Relaxed surfaces of Te32Cu4Al11Mn13 (P3m1)

Miller indices refer to the conventional cell with roughly a = 8.6 Å, c = 28.3 Å. A slab's termination, or an adsorbate's site, needn't be the most stable one. Unless it was free, the lattice is the bulk crystal's, which may come from another functional.

A (0001) slab (11 Al, 4 Cu, 13 Mn and 32 Te atoms, net moment 13.9 μB), relaxed in r2SCAN+rVV10 with the first 36 atoms held:
60
Lattice="8.5077 0 0 4.2501 7.358 0 0 0 39.1414" pbc="T T F"
Mn 2.192 1.26 11.693
Mn 6.31 1.261 11.694
Mn 4.249 4.83 11.692
Cu 8.502 4.911 11.685
Te 8.502 4.903 14.296
Te 2.07 1.193 14.442
Te 6.436 1.192 14.443
Te 4.25 4.97 14.436
Al 4.252 0.029 15.437
Al 2.152 3.665 15.435
Al 6.347 3.664 15.432
Cu 4.252 7.357 15.455
Te 6.379 3.681 17.988
Te 10.607 3.686 17.98
Te 8.496 7.333 17.981
Te 12.738 7.344 17.956
Mn 8.48 2.351 19.445
Mn 6.275 6.159 19.448
Mn 4.239 2.446 19.495
Mn 10.694 6.167 19.461
Te 2.102 1.213 20.947
Te 8.477 4.889 20.931
Te 6.355 1.217 20.968
Te 4.23 4.888 20.972
Mn 6.377 1.187 23.538
Mn 4.218 4.912 23.542
Al 8.463 4.88 23.481
Mn 2.023 1.164 23.559
Te 6.394 3.684 24.614
Te 10.545 3.673 24.593
Te 8.458 7.286 24.591
Te 12.702 7.323 24.839
Mn 4.18 0.041 27.264
Mn 2.123 3.594 27.266
Mn 6.234 3.595 27.272
Al 12.688 7.318 27.439
Te 4.253 0.026 7.139
Te 2.149 3.664 7.141
Te 6.353 3.663 7.14
Te 4.249 7.356 7.226
Cu 4.251 2.455 8.025
Al 8.505 2.544 8.153
Al 6.457 6.085 8.152
Al 10.549 6.086 8.154
Te 4.251 2.461 10.593
Te 8.505 2.524 10.811
Te 6.429 6.1 10.812
Te 10.576 6.1 10.815
Te 4.189 2.417 28.414
Te 8.444 2.433 28.364
Te 6.329 6.09 28.364
Te 10.544 6.083 28.359
Al 8.44 2.303 31.046
Cu 4.192 2.419 30.98
Al 6.213 6.152 31.045
Al 10.667 6.155 31.037
Te 8.441 4.872 31.898
Te 2.12 1.226 31.988
Te 6.258 1.225 31.994
Te 4.186 4.805 31.994
